Relaxed crystal structures

YTi4N6 (Cmcm), relaxed in r2SCAN:
{"group": "Cmcm", "cell": {"a": 3.016, "b": 9.947, "c": 15.403}, "sites": [["Y", "4c", 0, 0.1511, 0.25], ["Ti", "8f", 0, 0.1072, 0.6338], ["Ti", "8f", 0, 0.3706, 0.5488], ["N", "4a", 0, 0, 0], ["N", "4c", 0, 0.8276, 0.25], ["N", "8f", 0, 0.2679, 0.0837], ["N", "8f", 0, 0.4659, 0.6556]]}

PrHf4N6 (Cmcm), relaxed in r2SCAN:
{"group": "Cmcm", "cell": {"a": 3.211, "b": 10.652, "c": 16.49}, "sites": [["Pr", "4c", 0, 0.1495, 0.25], ["Hf", "8f", 0, 0.1054, 0.6357], ["Hf", "8f", 0, 0.3697, 0.5466], ["N", "4a", 0, 0, 0], ["N", "4c", 0, 0.8231, 0.25], ["N", "8f", 0, 0.2699, 0.0813], ["N", "8f", 0, 0.4684, 0.6539]]}

ThHf3N5 (Cmcm), relaxed in r2SCAN:
{"group": "Cmcm", "cell": {"a": 3.231, "b": 10.654, "c": 13.506}, "sites": [["Th", "4c", 0, 0.5178, 0.25], ["Hf", "4a", 0, 0, 0], ["Hf", "8f", 0, 0.2638, 0.109], ["N", "4c", 0, 0.1838, 0.25], ["N", "8f", 0, 0.3638, 0.5506], ["N", "8f", 0, 0.0984, 0.6389]]}

LaHf3N5 (Cmcm), relaxed in r2SCAN:
{"group": "Cmcm", "cell": {"a": 3.228, "b": 10.716, "c": 13.705}, "sites": [["La", "4c", 0, 0.5231, 0.25], ["Hf", "4a", 0, 0, 0], ["Hf", "8f", 0, 0.2665, 0.1113], ["N", "4c", 0, 0.1912, 0.25], ["N", "8f", 0, 0.3674, 0.5507], ["N", "8f", 0, 0.1055, 0.6336]]}

LaHf3N5 (Cmcm), relaxed in r2SCANh:
{"group": "Cmcm", "cell": {"a": 3.226, "b": 10.707, "c": 13.693}, "sites": [["La", "4c", 0, 0.5231, 0.25], ["Hf", "4a", 0, 0, 0], ["Hf", "8f", 0, 0.2665, 0.1115], ["N", "4c", 0, 0.191, 0.25], ["N", "8f", 0, 0.3673, 0.5506], ["N", "8f", 0, 0.1054, 0.6335]]}
